Relaxed structures: Aea2 Si2CN4(100) on F-43m CdTe(100)

4 cells of Si2CN4(100) on 6 of CdTe(100), with [001] along [01-1]; the film is strained by −0.7% and −4.5% in the plane and +1.4% along its normal. The learned potential PET-MAD placed the film on the substrate, for up to three pairs of terminations. DFT then relaxed up to 6 Å on each side of the interface, with the rest of the substrate held and the rest of the film rigid, and the same atoms of each slab alone.

The strained slab of Aea2 Si2CN4(100) alone (28 C, 112 N and 56 Si atoms), relaxed in r2SCAN+rVV10:
196
Lattice="0 9.2304 0 -13.8457 -4.6152 0 0 0 32" pbc="T T F"
N -9.501 -1.523 7.133
N -2.578 0.785 7.133
N -9.501 3.092 7.133
N -2.578 5.4 7.133
N -13.673 -3.417 7.467
N -6.75 -1.11 7.467
N -13.674 1.197 7.467
N -6.751 3.505 7.467
N -11.293 -3.758 7.614
C -12.491 -3.541 7.55
Si -9.821 -3.013 7.625
N -4.37 -1.451 7.615
C -5.569 -1.234 7.551
Si -2.898 -0.705 7.625
N -11.293 0.857 7.617
C -12.492 1.074 7.552
Si -9.821 1.602 7.626
N -4.371 3.164 7.616
C -5.569 3.381 7.551
Si -2.899 3.91 7.626
Si -8.317 -0.906 8.126
Si -1.394 1.402 8.126
Si -8.317 3.709 8.126
Si -1.395 6.017 8.126
N -8.599 0.75 8.427
N -1.677 3.058 8.427
N -8.6 5.366 8.427
N -1.677 7.673 8.427
N -8.267 -1.535 9.771
N -1.344 0.773 9.771
N -8.268 3.081 9.771
N -1.345 5.388 9.771
Si -7.946 1.419 9.887
Si -1.023 3.727 9.887
Si -7.946 6.034 9.886
Si -1.023 8.342 9.886
N -13.22 -1.238 10.012
N -6.297 1.069 10.012
N -13.22 3.376 10.011
N -6.297 5.684 10.011
C -12.059 -1.196 10.337
C -5.136 1.111 10.337
C -12.059 3.419 10.337
C -5.136 5.726 10.337
N -10.892 -1.225 10.634
N -3.969 1.083 10.634
N -10.893 3.39 10.634
N -3.97 5.698 10.634
Si -9.268 -0.887 11.004
Si -2.345 1.421 11.004
Si -9.268 3.729 11.004
Si -2.346 6.036 11.004
N -8.881 0.76 11.169
N -1.958 3.068 11.169
N -8.881 5.375 11.169
N -1.958 7.683 11.169
N -8.926 -1.542 12.561
N -2.003 0.765 12.561
N -8.926 3.073 12.561
N -2.003 5.38 12.561
Si -9.283 1.417 12.701
Si -2.36 3.725 12.701
Si -9.283 6.032 12.701
Si -2.36 8.34 12.701
N -10.868 0.912 13.041
N -3.945 3.22 13.041
N -10.868 5.528 13.041
N -3.945 7.835 13.041
C -12.039 -3.458 13.21
C -5.116 -1.151 13.21
C -12.039 1.157 13.21
C -5.116 3.465 13.21
N -13.21 -3.279 13.378
N -6.287 -0.972 13.378
N -13.21 1.336 13.378
N -6.287 3.643 13.378
Si -7.921 -0.854 13.768
Si -0.999 1.453 13.768
Si -7.921 3.761 13.768
Si -0.999 6.069 13.768
N -8.26 0.794 13.921
N -1.337 3.102 13.921
N -8.26 5.409 13.921
N -1.337 7.717 13.921
N -8.265 -1.519 15.302
N -1.342 0.789 15.302
N -8.265 3.097 15.302
N -1.342 5.404 15.302
Si -7.925 1.449 15.46
Si -1.002 3.757 15.46
Si -7.925 6.065 15.46
Si -1.002 8.372 15.46
N -13.213 -0.969 15.849
N -6.291 1.339 15.849
N -13.213 3.646 15.849
N -6.291 5.954 15.849
C -12.045 -1.16 16.014
C -5.122 1.147 16.014
C -12.045 3.455 16.014
C -5.122 5.763 16.014
N -10.873 -1.4 16.184
N -3.95 0.908 16.184
N -10.873 3.216 16.184
N -3.95 5.523 16.184
Si -9.287 -0.896 16.522
Si -2.364 1.411 16.522
Si -9.287 3.719 16.522
Si -2.364 6.027 16.522
N -8.93 0.758 16.668
N -2.007 3.066 16.668
N -8.93 5.373 16.668
N -2.007 7.681 16.668
N -8.926 -1.542 18.081
N -2.003 0.765 18.081
N -8.926 3.073 18.081
N -2.003 5.38 18.081
Si -9.283 1.417 18.221
Si -2.36 3.725 18.221
Si -9.283 6.032 18.221
Si -2.36 8.34 18.221
N -10.868 0.912 18.561
N -3.945 3.22 18.561
N -10.868 5.528 18.561
N -3.945 7.835 18.561
C -12.039 -3.458 18.73
C -5.116 -1.151 18.73
C -12.039 1.157 18.73
C -5.116 3.465 18.73
N -13.21 -3.279 18.898
N -6.287 -0.972 18.898
N -13.21 1.336 18.898
N -6.287 3.643 18.898
Si -7.921 -0.854 19.288
Si -0.999 1.453 19.288
Si -7.921 3.761 19.288
Si -0.999 6.069 19.288
N -8.26 0.794 19.441
N -1.337 3.102 19.441
N -8.26 5.409 19.441
N -1.337 7.717 19.441
N -8.259 -1.523 20.821
N -1.336 0.784 20.821
N -8.259 3.092 20.821
N -1.336 5.4 20.821
Si -7.877 1.447 20.98
Si -0.954 3.755 20.98
Si -7.877 6.062 20.98
Si -0.954 8.37 20.98
N -13.156 -1.129 21.315
N -6.233 1.178 21.315
N -13.156 3.486 21.315
N -6.233 5.794 21.315
C -11.996 -1.131 21.629
C -5.074 1.176 21.629
C -11.996 3.484 21.629
C -5.074 5.791 21.629
N -10.841 -1.208 21.965
N -3.918 1.099 21.965
N -10.841 3.407 21.965
N -3.918 5.714 21.965
Si -9.191 -0.868 22.11
Si -2.268 1.44 22.11
Si -9.191 3.747 22.11
Si -2.268 6.055 22.11
N -8.847 0.791 22.235
N -1.924 3.099 22.235
N -8.847 5.406 22.235
N -1.924 7.714 22.235
N -8.551 -1.537 23.574
N -1.629 0.77 23.574
N -8.551 3.078 23.574
N -1.629 5.385 23.574
Si -8.812 1.422 23.88
Si -1.89 3.73 23.88
Si -8.812 6.038 23.88
Si -1.89 8.345 23.88
N -12.767 -3.741 24.277
N -5.844 -1.433 24.277
Si -7.316 -0.675 24.339
N -12.767 0.874 24.277
Si -0.393 1.633 24.339
N -5.844 3.182 24.277
Si -7.316 3.94 24.339
Si -0.393 6.248 24.339
C -11.572 -3.509 24.391
C -4.649 -1.202 24.391
C -11.572 1.106 24.391
C -4.649 3.414 24.391
N -10.396 -3.385 24.503
N -3.474 -1.078 24.503
N -10.396 1.23 24.503
N -3.474 3.538 24.503
N -7.629 0.805 24.872
N -0.706 3.113 24.872
N -7.629 5.421 24.872
N -0.706 7.728 24.872

The interface (28 C, 42 Cd, 112 N, 56 Si and 42 Te atoms), relaxed in r2SCAN+rVV10:
280
Lattice="0 9.2304 0 -13.8457 -4.6152 0 0 0 56" pbc="T T F"
Te -9.255 2.299 6.975
Te -0.024 2.299 6.975
Te -4.64 6.915 6.975
Cd -13.844 -4.02 9.046
Cd -13.833 -0.595 9.036
Cd -4.602 -0.595 9.036
Cd -9.229 0.595 9.046
Cd -9.217 4.02 9.036
Cd -4.614 5.21 9.046
Te -11.536 0.007 10.571
Te -6.919 0.006 10.56
Te -2.306 0.007 10.571
Te -11.534 4.622 10.56
Te -6.921 4.622 10.571
Te -2.304 4.622 10.56
Cd -11.514 -2.304 12.215
Cd -6.944 -2.295 12.217
Cd -11.56 2.32 12.217
Cd -6.899 2.311 12.215
Cd -2.329 2.32 12.217
Cd -2.283 6.926 12.215
Te -9.23 -2.308 13.837
Te -9.23 2.308 13.837
Te -4.615 2.308 13.837
Te 0 2.308 13.837
Te -4.615 6.923 13.837
Te 0 6.923 13.837
Cd -9.23 0 15.469
Cd -4.615 0 15.469
Cd 0 0 15.469
Cd -9.23 4.615 15.469
Cd -4.615 4.615 15.469
Cd 0 4.615 15.469
Te -11.538 0 17.101
Te -6.923 0 17.101
Te -2.308 0 17.101
Te -11.538 4.615 17.101
Te -6.923 4.615 17.101
Te -2.308 4.615 17.101
Cd -11.538 -2.308 18.732
Cd -6.923 -2.308 18.732
Cd -11.538 2.308 18.732
Cd -6.923 2.308 18.732
Cd -2.308 2.308 18.732
Cd -2.308 6.923 18.732
Te -9.23 -2.308 20.364
Te -9.23 2.308 20.364
Te -4.615 2.308 20.364
Te 0 2.308 20.364
Te -4.615 6.923 20.364
Te 0 6.923 20.364
Cd -9.23 0 21.996
Cd -4.615 0 21.996
Cd 0 0 21.996
Cd -9.23 4.615 21.996
Cd -4.615 4.615 21.996
Cd 0 4.615 21.996
Te -11.538 0 23.627
Te -6.923 0 23.627
Te -2.308 0 23.627
Te -11.538 4.615 23.627
Te -6.923 4.615 23.627
Te -2.308 4.615 23.627
Cd -1.845 2.293 25.166
Cd -2.631 6.885 25.204
Cd -11.268 -2.33 25.277
Cd -7.056 -2.327 25.321
Cd -11.545 2.283 25.31
Cd -7.186 2.309 25.268
Te -4.478 2.325 26.296
Te -0.245 7.274 26.568
Te -13.524 -1.619 26.733
Te -9.351 2.192 27.063
Te -4.776 6.639 27.074
Te -9.113 -2.499 27.368
Cd -13.299 -4.085 27.741
Cd -4.988 0.037 27.74
Cd -4.668 4.035 28.596
Cd -8.611 -0.123 28.837
Cd -0.224 6.292 29.119
Cd -9.356 4.335 29.188
Te -2.001 3.792 29.252
Te -6.469 1.786 29.399
Te -12.04 3.869 29.711
N -7.956 -0.797 31.113
N -9.799 1.532 31.154
N -8.197 3.857 31.189
N -0.734 6.156 31.223
N -1.283 1.339 31.322
Si -8.212 2.192 31.284
N -10.06 -2.736 31.355
Si -1.583 4.72 31.522
C -11.259 -2.645 31.628
Si -8.553 -2.19 31.703
N -2.937 -0.963 31.735
C -10.872 1.679 31.73
N -5.482 4.403 31.729
N -12.418 -2.581 31.849
Si -1.457 -0.186 31.793
C -4.122 -0.675 31.857
N -5.293 -0.477 31.966
C -4.319 4.63 32.017
N -3.154 4.843 32.24
Si -6.934 -0.158 32.339
N -11.933 1.759 32.294
Si -0.235 2.124 32.35
Si -7.104 4.488 32.305
Si -13.62 2.11 32.478
N -7.325 1.482 32.575
N -0.582 3.771 32.586
N -7.504 6.121 32.629
N -0.19 8.37 32.694
N -7.205 -0.798 33.945
N -7.159 3.827 33.929
N -0.25 1.52 33.998
N -0.219 6.072 34.02
Si -6.892 2.161 34.092
Si -0.01 4.391 34.095
Si -6.879 6.775 34.115
Si -13.722 4.499 34.215
N -5.252 6.404 34.285
N -12.226 -0.627 34.388
N -5.284 1.787 34.427
C -11.041 -0.539 34.554
C -4.094 1.8 34.584
C -4.077 6.468 34.559
N -9.837 -0.536 34.684
N -2.901 1.726 34.726
N -9.754 4.098 34.661
N -12.151 4.198 34.712
C -10.951 4.181 34.686
N -2.906 6.466 34.804
Si -8.255 -0.151 35.163
Si -1.328 2.14 35.179
Si -8.183 4.455 35.159
Si -1.282 6.763 35.174
N -7.902 1.504 35.326
N -1.004 3.792 35.347
N -0.956 8.419 35.348
N -7.85 6.11 35.355
N -7.933 -0.813 36.74
N -1.01 1.495 36.74
N -7.933 3.803 36.74
N -1.01 6.11 36.74
Si -8.289 -2.468 36.88
Si -1.366 -0.161 36.88
Si -8.289 2.147 36.88
Si -1.366 4.455 36.88
N -9.875 -2.973 37.22
N -2.952 -0.666 37.22
N -9.875 1.642 37.22
N -2.952 3.95 37.22
C -11.045 -2.728 37.389
C -4.122 -0.421 37.389
C -11.045 1.887 37.389
C -4.122 4.194 37.389
N -12.216 -2.55 37.557
N -5.293 -0.242 37.557
N -12.216 2.066 37.557
N -5.293 4.373 37.557
Si -6.928 -0.125 37.947
Si -0.005 2.183 37.947
Si -6.928 4.491 37.947
Si -0.005 6.798 37.947
N -7.266 1.524 38.099
N -0.343 3.831 38.099
N -7.266 6.139 38.099
N -0.343 8.447 38.099
N -7.272 -0.789 39.48
N -0.349 1.519 39.48
N -7.272 3.826 39.48
N -0.349 6.134 39.48
Si -6.932 2.179 39.639
Si -0.009 4.487 39.639
Si -6.932 6.794 39.639
Si -0.009 9.102 39.639
N -12.22 -0.239 40.028
N -5.297 2.068 40.028
N -12.22 4.376 40.028
N -5.297 6.683 40.028
C -11.051 -0.431 40.192
C -4.128 1.877 40.192
C -11.051 4.185 40.192
C -4.128 6.492 40.192
N -9.879 -0.67 40.362
N -2.957 1.638 40.362
N -9.879 3.945 40.362
N -2.957 6.253 40.362
Si -8.293 -0.167 40.701
Si -1.371 2.141 40.701
Si -8.293 4.449 40.701
Si -1.371 6.756 40.701
N -7.937 1.488 40.847
N -1.014 3.795 40.847
N -7.937 6.103 40.847
N -1.014 8.41 40.847
N -7.933 -0.813 42.26
N -1.01 1.495 42.26
N -7.933 3.803 42.26
N -1.01 6.11 42.26
Si -8.289 -2.468 42.4
Si -1.366 -0.161 42.4
Si -8.289 2.147 42.4
Si -1.366 4.455 42.4
N -9.875 -2.973 42.74
N -2.952 -0.666 42.74
N -9.875 1.642 42.74
N -2.952 3.95 42.74
C -11.045 -2.728 42.909
C -4.122 -0.421 42.909
C -11.045 1.887 42.909
C -4.122 4.194 42.909
N -12.216 -2.55 43.077
N -5.293 -0.242 43.077
N -12.216 2.066 43.077
N -5.293 4.373 43.077
Si -6.928 -0.125 43.467
Si -0.005 2.183 43.467
Si -6.928 4.491 43.467
Si -0.005 6.798 43.467
N -7.266 1.524 43.62
N -0.343 3.831 43.62
N -7.266 6.139 43.62
N -0.343 8.447 43.62
N -7.265 -0.793 45
N -0.343 1.514 45
N -7.265 3.822 45
N -0.343 6.129 45
Si -13.806 -0.131 45.159
Si -6.883 2.177 45.159
Si -13.806 4.484 45.159
Si -6.883 6.792 45.159
N -12.162 -0.399 45.494
N -5.239 1.908 45.494
N -12.162 4.216 45.494
N -5.239 6.523 45.494
C -11.003 -0.402 45.808
C -4.08 1.906 45.808
C -11.003 4.214 45.808
C -4.08 6.521 45.808
N -9.848 -0.479 46.144
N -2.925 1.829 46.144
N -9.848 4.136 46.144
N -2.925 6.444 46.144
Si -8.198 -0.138 46.289
Si -1.275 2.169 46.289
Si -8.198 4.477 46.289
Si -1.275 6.785 46.289
N -7.853 1.521 46.414
N -0.93 3.828 46.414
N -7.853 6.136 46.414
N -0.93 8.443 46.414
N -7.558 -0.808 47.753
N -0.635 1.5 47.753
N -7.558 3.807 47.753
N -0.635 6.115 47.753
Si -7.819 -2.463 48.059
Si -0.896 -0.155 48.059
Si -7.819 2.152 48.059
Si -0.896 4.46 48.059
N -11.773 -3.011 48.456
Si -13.245 -2.253 48.518
N -4.85 -0.704 48.456
Si -6.322 0.055 48.518
N -11.773 1.604 48.456
Si -13.245 2.362 48.518
N -4.85 3.912 48.456
Si -6.322 4.67 48.518
C -10.578 -2.779 48.57
C -3.655 -0.472 48.57
C -10.578 1.836 48.57
C -3.655 4.143 48.57
N -9.403 -2.655 48.682
N -2.48 -0.348 48.682
N -9.403 1.96 48.682
N -2.48 4.267 48.682
N -13.559 -0.773 49.05
N -6.636 1.535 49.05
N -13.559 3.843 49.05
N -6.636 6.15 49.05
